Relaxed structures: amorphous Co55B30W15

A learned potential made each cell by melting and quenching, and DFT then relaxed it at 0 K.

A cell of the glass, with its volume free (B30Co54W15), relaxed in r2SCAN:
99
Lattice="9.9131 0 0 0 9.9131 0 0 0 9.9131" pbc="T T T"
Co 6.186 6.159 0.005
Co 4.634 8.326 0.057
Co 3.157 4.436 0.223
B 4.138 0.455 0.324
W 2.076 9.34 0.257
Co 0.972 5.603 0.387
B 4.309 6.177 0.524
Co 9.484 3.68 0.559
Co 7.359 4.156 0.891
B 6.249 2.513 1.044
B 1.51 3.238 1.042
W 6.404 0.131 1.064
Co 0.201 7.767 1.077
Co 4.251 2.229 1.274
B 0.253 0.298 1.441
Co 7.504 7.714 1.453
Co 1.894 1.47 1.936
Co 8.967 5.718 1.917
B 6.944 5.869 1.862
W 2.722 7.021 1.886
Co 8.32 1.981 2.009
W 5.129 4.597 2.021
Co 5.23 7.327 2.168
Co 8.664 9.459 2.343
W 3.958 9.628 2.45
Co 2.631 3.966 2.541
B 0.716 6.862 2.796
Co 1.268 9.033 2.839
B 8.97 7.559 2.888
B 3.501 1.879 3.146
W 0.273 3.559 3.134
W 5.958 1.899 3.209
Co 7.593 4.276 3.267
B 1.682 5.559 3.386
Co 6.367 9.193 3.535
Co 0.095 1.131 3.647
B 7.934 0.709 3.723
B 2.249 0.691 3.805
W 6.759 6.61 4.006
W 3.98 5.93 4.066
Co 4.104 3.345 4.248
B 5.798 4.471 4.235
B 2.738 8.93 4.228
W 9.458 5.865 4.476
Co 8.227 2.529 4.581
Co 1.762 7.245 4.64
Co 8.599 8.635 4.585
Co 4.559 8.262 4.804
Co 4.234 0.959 4.943
Co 1.938 1.976 5.302
W 2.109 4.559 5.333
Co 0.887 9.423 5.303
Co 6.837 0.632 5.522
Co 6.027 2.83 5.452
Co 7.361 4.713 5.775
B 8.073 7.06 5.867
Co 9.596 1.329 6.039
B 3.687 2.782 6.027
B 5.144 6.702 6.031
B 9.9 7.654 5.974
Co 6.596 8.276 6.045
W 9.682 3.818 6.217
Co 4.788 4.714 6.18
B 1.012 6.27 6.307
Co 2.96 9.241 6.274
B 5.045 9.74 6.485
Co 3.08 6.674 6.618
Co 8.88 9.21 6.926
B 2.972 1.549 7.131
Co 7.675 2.346 7.073
Co 9.073 6.026 7.164
Co 5.117 2.046 7.354
B 6.205 3.917 7.38
Co 6.612 6.244 7.444
Co 1.2 2.566 7.631
Co 4.792 7.969 7.622
Co 1.255 0.168 7.766
Co 3.363 3.614 7.87
Co 1.571 5.156 7.893
B 7.833 7.83 7.997
W 6.619 0.015 8.1
B 9.01 1.092 8.096
B 2.776 8.495 8.14
Co 3.932 0.219 8.297
Co 4.493 5.596 8.341
W 0.628 7.606 8.332
B 9.209 2.886 8.466
Co 7.783 4.347 8.481
B 9.73 4.786 8.727
Co 2.791 6.856 9.25
Co 5.464 3.627 9.328
B 1.336 3.689 9.277
B 5.395 1.538 9.409
Co 2.695 1.948 9.446
Co 7.65 2.004 9.532
Co 8.537 6.486 9.492
B 6.759 8.12 9.495
W 8.826 9.31 9.602
Co 0.364 1.57 9.782

A cell of the glass, with its volume free (B30Co54W15), relaxed in r2SCAN:
99
Lattice="9.9163 0 0 0 9.9163 0 0 0 9.9163" pbc="T T T"
Co 1.83 5.085 0.215
Co 0.057 6.759 0.284
B 3.102 3.648 0.515
W 4.463 5.757 0.537
B 8.072 5.886 0.523
B 0.516 8.653 0.542
W 5.14 8.526 0.607
Co 1.044 2.731 0.715
W 7.918 8.334 0.715
W 5.178 2.809 0.8
Co 9.439 0.627 0.871
Co 6.947 0.856 1.27
Co 3.507 0.793 1.382
Co 7.29 4.144 1.353
B 3.446 7.423 1.651
Co 2.142 8.841 1.83
B 2.736 2.577 1.86
Co 9.659 4.759 1.853
Co 6.621 6.517 1.906
B 8.761 6.543 2.182
B 5.256 0.791 2.302
B 5.544 4.613 2.331
B 8.376 0.015 2.432
Co 3.438 4.387 2.377
Co 9.763 8.344 2.351
W 8.815 2.437 2.534
W 1.643 6.309 2.537
Co 1.293 1.22 2.678
Co 4.4 8.802 2.897
Co 6.667 9.03 2.907
Co 6.222 2.578 3.034
Co 4.47 6.444 3.045
Co 1.357 3.525 3.225
B 1.24 9.114 3.602
B 7.432 1.003 3.718
Co 3.625 2.33 3.711
W 7.506 4.873 3.681
B 9.611 5.815 3.739
Co 2.967 0.161 3.863
Co 7.989 7.454 3.884
Co 9.366 0.05 4.111
Co 5.372 0.603 4.341
B 3.073 5.591 4.256
B 6.167 6.534 4.274
Co 2.789 7.715 4.348
B 5.601 8.264 4.515
Co 9.442 3.81 4.614
W 4.955 4.368 4.557
Co 0.409 7.554 4.551
B 2.665 3.894 4.799
B 8.836 1.773 5.014
Co 1.274 5.414 5.246
W 1.251 1.935 5.277
B 5.032 2.286 5.264
Co 7.087 2.699 5.333
Co 4.573 6.712 5.528
Co 7.211 9.782 5.526
B 3.595 0.828 5.629
B 8.734 8.372 5.606
Co 1.531 9.442 5.588
Co 8.885 6.065 5.769
Co 6.824 7.56 6.069
Co 6.616 5.327 6.204
Co 4.691 8.96 6.223
Co 3.298 2.704 6.39
Co 9.438 0.323 6.482
Co 3.251 5.138 6.576
Co 9.145 2.869 6.76
Co 5.354 1.163 6.884
Co 5.373 3.565 6.905
B 9.905 4.705 6.87
W 2.621 7.655 6.908
Co 0.226 7.895 6.922
B 8.172 4.622 7.221
Co 2.976 0.305 7.52
B 7.299 3.118 7.521
Co 7.585 1.147 7.622
B 1.093 9.574 7.624
Co 1.526 3.587 7.727
Co 1.021 6.012 7.99
Co 4.877 6.843 8.033
W 6.652 8.833 8.135
W 8.239 6.698 8.187
B 4.289 8.838 8.287
W 0.154 1.621 8.53
B 5.924 2.507 8.547
B 2.969 5.915 8.515
Co 3.9 4.143 8.621
Co 9.382 9.017 8.769
W 6.49 4.687 8.927
Co 2.963 2.056 9.142
Co 5.186 0.785 9.236
W 9.331 4.278 9.282
B 7.947 0.409 9.412
B 3.468 9.758 9.531
Co 7.722 2.429 9.63
B 6.394 6.866 9.626
Co 2.732 7.623 9.593
Co 1.6 0.12 9.674

A cell of the glass, with its volume free (B30Co56W15), relaxed in r2SCAN:
101
Lattice="9.9991 0 0 0 9.9991 0 0 0 9.9991" pbc="T T T"
Co 6.041 8.817 0.039
B 0.215 7.07 0.103
Co 8.152 7.409 0.321
Co 6.191 2.853 0.624
Co 3.771 3.161 0.68
B 6.4 0.709 0.838
B 8.18 3.769 0.803
Co 8.313 1.598 0.881
B 2.27 4.968 0.857
Co 2.134 7.004 1.001
B 4.543 7.69 0.995
Co 2.663 9.313 1.49
B 5.02 1.669 1.613
Co 6.965 5.341 1.64
W 9.796 5.407 1.595
Co 7.981 9.475 1.682
W 1.597 3.136 1.838
W 4.301 5.412 1.847
Co 0.565 0.785 1.9
B 9.455 2.982 1.853
Co 6.358 7.668 1.997
Co 0.003 8.187 2.021
Co 5.031 9.654 2.186
B 8.28 7 2.251
B 1.968 5.428 2.562
Co 7.732 3.417 2.749
Co 5.235 3.433 2.843
Co 6.585 1.266 2.881
Co 4.03 7.524 2.88
W 3.401 1.555 3.042
B 1.73 9.952 3.267
Co 8.849 1.445 3.362
Co 1.854 7.947 3.602
B 3.473 9.363 3.576
Co 9.927 3.78 3.768
Co 8.466 5.752 3.793
Co 7.993 8.237 3.764
B 5.949 8.755 3.823
B 6.658 4.666 3.891
Co 6.072 6.608 3.919
B 9.837 7.427 3.918
Co 2.684 4.041 3.962
Co 1.192 1.846 4.112
B 2.958 6.102 4.065
Co 0.927 5.852 4.35
B 4.564 2.72 4.587
W 9.984 9.594 4.666
Co 6.68 2.688 4.827
Co 7.461 0.292 4.895
B 8.155 4.057 4.865
W 4.732 4.911 5.071
Co 2.435 0.023 5.221
W 4.988 0.494 5.181
W 4.018 7.831 5.333
B 1.231 3.504 5.412
Co 6.551 8.15 5.719
W 9.089 2.095 5.837
Co 2.993 2.498 5.825
Co 7.171 5.874 5.841
Co 9.06 7.302 5.805
B 1.209 1.477 6.079
Co 9.7 4.664 6.126
Co 1.525 7.844 6.065
W 2.396 5.395 6.44
Co 5.226 2.894 6.61
Co 7.455 3.868 6.928
Co 8.373 9.429 6.906
B 0.42 6.41 6.959
Co 6.933 1.368 7.117
B 4.301 4.512 7.242
Co 0.697 9.769 7.207
Co 5.063 6.458 7.282
B 4.397 1.237 7.386
B 2.419 1.408 7.397
B 8.625 5.794 7.416
B 3.242 7.39 7.364
Co 1.14 3.051 7.507
Co 3.066 9.504 7.5
W 5.537 9.236 7.621
B 9.248 3.705 7.897
B 6.784 5.575 7.851
Co 7.192 7.479 8.01
Co 9.399 7.584 8.232
Co 9.413 1.402 8.326
Co 3.491 2.931 8.301
B 5.529 2.236 8.544
Co 1.671 7.574 8.555
Co 0.615 5.358 8.681
Co 5.593 4.277 8.788
Co 7.647 2.74 8.902
Co 7.69 0.024 9.134
W 3.388 5.567 9.059
Co 3.915 8.041 9.22
Co 8.121 5.153 9.3
B 2.339 9.265 9.442
W 1.741 1.445 9.606
B 1.959 3.778 9.552
W 4.34 0.681 9.682
Co 9.902 3.334 9.784
Co 5.791 6.43 9.789
W 0.054 9.404 9.845
